Relaxed surfaces of Zr3N (P6322)

Miller indices refer to the conventional cell with roughly a = 5.6 Å, c = 5.3 Å. A slab's termination, or an adsorbate's site, needn't be the most stable one. Unless it was free, the lattice is the bulk crystal's, which may come from another functional.

A (11-21) slab (20 N and 60 Zr atoms), relaxed in r2SCAN with the first 26 atoms held:
80
Lattice="7.7387 0 0 -3.0453 15.1749 0 0 0 27.4737" pbc="T T F"
Zr 0.724 1.622 11.49
Zr 4.769 6.559 11.49
Zr -0.799 9.209 11.49
Zr 3.246 14.146 11.49
N 6.84 2.85 12.489
N 5.317 10.437 12.489
Zr 3.146 1.548 13.489
Zr 5.317 4.199 13.489
Zr 1.623 9.136 13.489
Zr 3.794 11.786 13.489
Zr -0.449 6.708 13.609
Zr -1.972 14.295 13.609
N 5.043 6.435 13.737
N 3.52 14.023 13.737
Zr 6.39 1.105 13.865
Zr 4.868 8.692 13.865
Zr 0.624 3.614 13.985
Zr 2.796 6.264 13.985
Zr -0.898 11.201 13.985
Zr 1.273 13.852 13.985
N 1.173 7.492 14.984
N -0.349 15.08 14.984
Zr 1.173 1.254 15.984
Zr 5.218 6.191 15.984
Zr -0.35 8.841 15.984
Zr 3.695 13.778 15.984
N 1.017 1.274 8.61
Zr 7.219 2.566 8.598
N -0.628 4.785 8.613
Zr 3.706 7.433 8.646
Zr -1.893 10.069 8.644
N -2.094 12.226 8.629
Zr 2.168 14.95 8.642
Zr 1.593 5.018 8.737
Zr 0.11 12.528 8.728
Zr 2.883 1.957 9.023
Zr 4.87 4.641 9.028
Zr -0.893 6.935 9.038
Zr 3.384 12.12 9.046
Zr -2.372 14.437 8.972
Zr 1.233 9.502 9.064
N 3.224 5.78 10.023
N 1.743 13.324 10.01
Zr -0.476 4.515 11.033
Zr 1.7 7.135 11.015
Zr -1.981 12.068 11.036
Zr 0.213 14.688 11.019
Zr 5.259 2.046 11.066
Zr 3.729 9.614 11.056
N 2.965 1.764 11.21
N 1.447 9.375 11.245
Zr 2.793 4.044 11.395
Zr 1.286 11.626 11.4
Zr 3.143 3.758 16.074
Zr 1.609 11.361 16.075
N 0.896 3.481 16.234
N -0.651 11.073 16.258
Zr 4.234 0.656 16.432
Zr 0.692 5.759 16.417
Zr 2.697 8.235 16.445
Zr -0.836 13.386 16.406
Zr 6.385 3.279 16.464
Zr 4.826 10.922 16.454
N 4.742 4.525 17.447
N 3.205 12.142 17.469
Zr 1.083 3.307 18.414
Zr 3.276 5.897 18.428
Zr -0.47 11.031 18.443
Zr 1.726 13.527 18.442
Zr 6.655 0.723 18.46
Zr 5.115 8.317 18.475
Zr 2.766 10.38 18.727
Zr 2.262 0.341 18.821
N 4.455 0.561 18.832
Zr 4.287 2.778 18.752
Zr 6.271 5.239 18.816
Zr 4.719 12.969 18.845
Zr 0.796 7.798 18.887
N 2.947 8.15 18.879
N -0.744 9.076 18.893

A (11-21) slab (10 N and 30 Zr atoms), relaxed in r2SCAN with the first 16 atoms held:
40
Lattice="7.7387 0 0 1.5227 7.5875 0 0 0 26.4741" pbc="T T F"
Zr 3.245 0.444 10.994
Zr 1.074 3.094 10.994
Zr 6.74 5.522 11.114
N 6.565 3.265 11.242
Zr 4.318 3.538 11.37
Zr 6.291 1.029 11.49
Zr 2.246 5.966 11.49
N 6.291 7.267 12.489
Zr 6.84 3.389 13.489
Zr 4.668 6.039 13.489
Zr 1.074 0.88 13.609
N 2.421 6.21 13.737
Zr 7.913 6.483 13.865
Zr 4.318 1.323 13.985
Zr 2.147 3.974 13.985
N 0.624 2.625 14.984
N 6.657 1.265 8.498
N 2.992 0.338 8.578
Zr 1.199 5.04 8.621
Zr 6.668 7.539 8.581
Zr 3.17 2.565 8.725
Zr 0.801 0.534 8.961
Zr 6.376 3.217 9.015
Zr 4.17 5.69 9.024
N 2.716 4.316 10.01
Zr 6.753 1.385 16.009
Zr 2.664 6.341 15.976
Zr 4.656 3.821 16.1
N 4.496 1.564 16.24
Zr 2.211 1.829 16.428
Zr 7.909 4.282 16.433
Zr 5.733 6.913 16.478
N 4.19 5.549 17.467
Zr 4.702 1.692 18.42
Zr 2.537 4.356 18.435
Zr 8.326 6.673 18.456
Zr 7.801 2.307 18.835
N 8.033 4.492 18.832
Zr 5.821 4.778 18.764
Zr 3.683 7.203 18.819

A (10-10) slab (6 N and 18 Zr atoms), relaxed in r2SCAN with the first 8 atoms held:
24
Lattice="5.2743 0 0 0 5.663 0 0 0 28.0782" pbc="T T F"
N 3.956 2.832 12.404
Zr 2.637 0.989 12.483
Zr 0 4.674 12.483
N 1.319 0 14.039
Zr 0 1.842 13.961
Zr 2.637 3.821 13.961
Zr 2.637 0.853 15.674
Zr 0 4.81 15.674
Zr 5.156 1.714 7.653
Zr 2.756 3.949 7.653
N 3.956 0 7.775
N 1.319 2.832 9.004
Zr 2.549 0.991 9.12
Zr 0.088 4.672 9.12
Zr 0.01 2.003 10.787
Zr 2.627 3.66 10.787
N 3.956 0 17.273
Zr 0.042 1.826 17.406
Zr 2.595 3.837 17.406
Zr 2.691 0.972 18.875
Zr 5.22 4.691 18.875
N 1.319 2.832 19.084
Zr 0.064 1.731 20.466
Zr 2.573 3.932 20.466

A (20-21) slab (20 N and 60 Zr atoms), relaxed in r2SCAN:
80
Lattice="5.663 0 0 0 23.266 0 0 0 26.1179" pbc="T T F"
Zr 3.782 23.24 7.834
Zr 1.642 8.519 8.052
Zr 4.593 20.241 8.12
Zr 0.938 5.556 8.462
Zr 3.892 17.246 8.454
N 2.812 21.465 8.511
N 5.558 9.512 8.619
N 2.692 6.709 8.736
Zr 4.746 14.148 8.693
N 5.66 18.422 8.739
Zr 1.805 2.279 8.771
Zr 3.934 10.819 9.031
Zr 0.913 22.49 9.153
Zr 4.582 7.731 9.306
Zr 1.868 19.543 9.25
Zr 0.85 16.53 9.628
Zr 3.548 4.807 9.651
Zr 1.989 13.353 10.079
Zr 4.711 1.644 10.234
Zr 1.029 10.305 10.387
N 0.111 14.57 10.51
N 2.846 2.884 10.589
Zr 3.819 21.912 10.586
Zr 1.926 7.184 10.932
N 2.888 11.448 10.892
Zr 4.858 18.887 10.928
Zr 3.911 15.749 11.2
N 0 23.054 11.175
Zr 0.987 4.073 11.266
Zr 4.756 12.677 11.388
Zr 1.846 1.035 11.56
Zr 3.703 9.572 11.958
Zr 0.921 21.211 12.063
Zr 4.642 6.421 12.322
Zr 1.918 18.085 12.339
Zr 1.063 15.083 12.485
Zr 3.798 3.408 12.602
N 2.821 7.688 12.901
Zr 1.995 11.943 12.945
N 0.079 19.302 12.95
Zr 4.826 0.337 13.173
N 5.653 4.592 13.216
N 2.91 16.244 13.167
Zr 0.967 8.872 13.516
Zr 3.895 20.464 13.633
Zr 1.81 5.86 13.796
Zr 4.749 17.461 13.779
Zr 3.753 14.336 14.055
Zr 0.871 2.708 14.16
Zr 4.677 11.245 14.558
Zr 1.924 22.869 14.73
Zr 3.819 8.207 14.852
N 2.831 12.492 14.943
Zr 1.08 19.797 14.918
N 0.057 0.833 15.225
Zr 4.757 5.096 15.186
Zr 2.026 16.66 15.19
N 0.015 9.397 15.529
Zr 0.988 13.634 15.532
N 2.942 20.976 15.608
Zr 3.861 1.975 15.731
Zr 1.88 10.636 15.884
Zr 4.821 22.193 16.039
Zr 0.717 7.473 16.467
Zr 3.681 19.016 16.49
Zr 1.75 4.55 16.812
Zr 4.699 16.003 16.868
Zr 3.745 13.056 16.965
Zr 1.103 1.461 17.087
Zr 4.636 10.001 17.347
N 5.523 5.571 17.382
N 2.828 17.124 17.379
Zr 1.915 21.399 17.425
N 2.726 2.769 17.499
N 5.643 14.081 17.607
Zr 3.769 6.724 17.656
Zr 1.06 18.301 17.664
Zr 1.761 15.305 17.998
Zr 4.474 3.761 18.065
Zr 0.951 12.306 18.284

A (11-20) slab (8 N and 24 Zr atoms), relaxed in r2SCAN:
32
Lattice="5.2743 0 0 0 9.8086 0 0 0 26.326" pbc="T T F"
Zr 0.055 5.196 8.406
Zr 5.224 1.474 8.505
Zr 0.106 8.185 8.559
N 0.663 3.355 8.892
Zr 2.7 3.268 9.391
Zr 2.611 0.036 9.543
Zr 2.631 6.6 9.476
N 4.041 1.649 10.291
N 1.33 8.19 10.37
Zr 0.163 3.232 11.208
Zr 0.014 9.807 11.244
Zr 5.266 6.604 11.303
Zr 2.745 1.766 12.165
Zr 2.665 8.095 12.216
Zr 2.71 4.923 12.311
N 1.358 3.277 13.122
N 3.995 6.532 13.204
Zr 0.073 4.885 14.015
Zr 0.028 1.714 14.11
Zr 0.108 8.043 14.161
Zr 2.629 3.205 15.023
Zr 2.651 0.002 15.082
Zr 2.8 6.576 15.118
N 3.967 1.619 15.956
N 1.404 8.16 16.035
Zr 5.248 9.772 16.783
Zr 5.268 3.208 16.85
Zr 0.063 6.54 16.935
N 3.3 6.454 17.434
Zr 2.743 1.623 17.767
Zr 2.587 8.334 17.821
Zr 2.693 4.612 17.92

A (21-31) slab (12 N and 36 Zr atoms), relaxed in r2SCAN with the first 18 atoms held:
48
Lattice="7.7387 0 0 -2.6214 10.8239 0 0 0 25.375" pbc="T T F"
N 0.624 3.56 10.88
Zr 2.696 7.4 10.998
Zr 5.742 8.083 11.345
Zr 4.668 4.986 11.692
Zr 0.174 5.504 11.956
Zr 6.74 2.596 12.136
N 4.493 2.819 12.337
Zr 2.246 3.114 12.399
N 4.219 7.001 12.629
Zr 1.173 0.017 12.746
Zr 4.219 0.7 13.094
Zr 0.524 8.426 13.441
Zr 3.769 8.945 13.705
Zr 2.596 6.036 13.884
N 0.349 6.26 14.086
Zr 5.841 6.555 14.148
N 0.075 10.442 14.377
Zr 4.768 3.457 14.495
Zr 3.202 0.717 7.797
Zr 6.445 0.997 7.948
Zr 2.554 8.962 8.247
Zr -1.92 9.527 8.527
N 2.423 6.76 8.708
Zr 4.609 6.552 8.78
N 4.773 0.18 9.134
Zr 0.241 6.975 9.069
Zr -0.95 4.026 9.368
Zr 2.127 4.644 9.579
Zr 1.09 1.496 9.941
Zr 4.365 2.157 10.204
Zr 0.549 9.985 10.414
N -1.713 10.166 10.624
Zr 3.77 10.493 10.67
Zr 0.049 4.128 14.829
Zr 6.73 0.987 15.238
Zr 2.247 1.587 15.398
Zr -1.537 9.541 15.605
Zr 1.731 10.005 15.818
N 3.94 9.671 15.901
N 6.26 2.943 16.18
Zr 0.404 6.982 16.206
Zr 3.929 7.609 16.507
Zr 2.618 4.514 16.85
N 2.271 6.553 16.882
Zr 5.858 4.883 17.074
Zr 4.484 2.157 17.37
Zr 0.259 2.519 17.526
N 2.36 2.506 17.511

A (30-31) slab (28 N and 84 Zr atoms), relaxed in r2SCAN:
112
Lattice="5.663 0 0 0 33.1312 0 0 0 25.9304" pbc="T T F"
Zr 4.52 25.146 7.712
Zr 1.888 30.81 7.69
Zr 1.664 8.62 7.75
N 5.57 9.636 8.185
N 2.771 26.183 8.17
Zr 3.891 10.87 8.435
Zr 1.168 27.556 8.421
Zr 4.032 33.058 8.402
Zr 0.958 5.687 8.457
Zr 1.002 16.58 8.492
Zr 3.82 22.257 8.455
N 2.697 6.856 8.609
N 5.572 23.431 8.605
Zr 4.577 7.917 9.048
Zr 1.801 24.501 9.055
Zr 4.845 30.113 9.12
Zr 1.8 2.495 9.155
Zr 1.68 13.528 9.168
Zr 4.665 19.032 9.155
N 0.011 14.955 9.404
N 2.928 31.437 9.394
Zr 3.553 5.062 9.735
Zr 0.762 21.642 9.729
Zr 3.914 27.162 9.847
Zr 0.919 10.611 9.92
Zr 3.797 16.061 9.91
Zr 1.021 32.676 9.963
N 2.783 11.852 10.139
N 0.094 28.368 10.197
Zr 4.64 13.157 10.444
Zr 1.952 29.673 10.528
Zr 4.702 1.969 10.677
Zr 1.928 7.59 10.74
Zr 1.909 18.557 10.686
Zr 4.814 24.169 10.734
N 2.825 3.271 10.887
N 0.048 19.849 10.883
Zr 3.896 32.162 11.31
Zr 0.972 4.562 11.426
Zr 1.05 15.61 11.37
Zr 3.856 21.123 11.41
Zr 3.636 10.128 11.47
Zr 0.915 26.664 11.487
N 0.041 0.283 11.849
N 2.883 16.845 11.848
Zr 1.849 1.6 12.136
Zr 4.719 18.142 12.082
Zr 4.647 7.035 12.198
Zr 1.956 12.652 12.18
Zr 1.866 23.595 12.204
Zr 4.853 29.145 12.178
N 2.813 8.344 12.634
N 0.037 24.911 12.64
Zr 3.793 4.074 12.804
Zr 1.013 20.629 12.816
Zr 3.786 15.12 12.969
Zr 0.955 31.673 12.962
Zr 0.961 9.588 13.126
Zr 3.845 26.164 13.115
N 5.645 5.318 13.296
N 2.869 21.882 13.291
Zr 1.816 6.627 13.732
Zr 4.698 23.198 13.726
Zr 4.788 1.009 13.751
Zr 4.681 12.062 13.795
Zr 2.022 17.647 13.752
Zr 1.888 28.651 13.848
N 2.872 13.379 14.082
N 0.051 29.947 14.083
Zr 3.747 20.129 14.443
Zr 0.805 3.534 14.461
Zr 3.804 9.099 14.504
Zr 1.024 25.669 14.521
Zr 1.065 14.631 14.621
Zr 3.882 31.183 14.56
N 5.656 10.39 15.043
N 2.88 26.944 15.047
Zr 4.76 6.072 15.19
Zr 1.983 22.624 15.196
Zr 4.741 28.235 15.245
Zr 1.87 11.693 15.254
Zr 4.783 17.12 15.403
Zr 1.808 0.505 15.486
N 2.926 18.425 15.733
N 5.615 1.81 15.791
Zr 3.751 3.051 16.01
Zr 3.852 14.117 15.967
Zr 0.966 30.732 16.021
Zr 1.082 19.631 16.083
Zr 0.722 8.6 16.196
Zr 3.594 25.151 16.201
N 0.096 15.356 16.536
N 2.842 31.837 16.526
Zr 4.512 0.134 16.763
Zr 4.632 11.166 16.776
Zr 2.013 16.68 16.81
Zr 1.834 27.761 16.775
Zr 1.746 5.745 16.882
Zr 4.633 22.292 16.875
N 5.529 6.805 17.322
N 2.741 23.362 17.326
Zr 3.833 30.213 17.438
Zr 1.06 2.791 17.496
Zr 3.79 7.975 17.473
Zr 1.2 13.735 17.528
Zr 3.999 19.237 17.509
Zr 0.989 24.536 17.475
N 2.739 4.025 17.746
N 5.602 20.61 17.761
Zr 4.496 5.041 18.18
Zr 4.72 15.982 18.241
Zr 1.689 21.646 18.219

A (11-22) slab (12 N and 36 Zr atoms), relaxed in r2SCAN:
48
Lattice="7.7387 0 0 0 9.8086 0 0 0 25.4156" pbc="T T F"
Zr 1.21 6.649 7.675
Zr 1.526 9.688 7.718
Zr 1.306 3.258 7.789
N 3.046 8.164 7.787
N 6.86 6.534 8.094
Zr 4.661 6.681 8.142
Zr 4.473 0.023 8.315
Zr 4.474 3.192 8.318
Zr 6.992 1.706 9.521
Zr 7.049 4.888 9.457
Zr 7.027 8.205 9.517
N 4.736 1.622 9.805
N 0.889 3.27 9.869
Zr 2.465 1.653 10.106
Zr 2.473 4.902 10.132
Zr 2.542 8.047 10.119
Zr 5.04 0.009 11.38
Zr 4.955 6.612 11.449
Zr 4.922 3.18 11.454
N 2.706 6.522 11.735
N 6.567 8.172 11.742
Zr 0.451 3.199 12.04
Zr 0.455 6.621 12.015
Zr 0.349 0.003 12.137
Zr 2.971 4.907 13.279
Zr 2.865 1.716 13.4
Zr 2.869 8.103 13.376
N 0.614 1.617 13.68
N 4.492 3.268 13.673
Zr 6.104 1.708 13.967
Zr 6.019 4.913 14.035
Zr 6.137 8.085 13.962
Zr 0.778 3.142 15.297
Zr 0.855 6.558 15.31
Zr 0.847 9.806 15.284
N 2.431 8.175 15.547
N 6.323 6.526 15.61
Zr 4.032 3.301 15.899
Zr 4.067 6.611 15.894
Zr 4.01 9.792 15.959
Zr 6.586 4.928 17.1
Zr 6.585 8.096 17.097
N 4.199 1.63 17.321
Zr 6.397 1.777 17.273
N 0.274 3.26 17.628
Zr 2.014 8.163 17.627
Zr 2.11 1.745 17.741
Zr 1.794 4.783 17.698
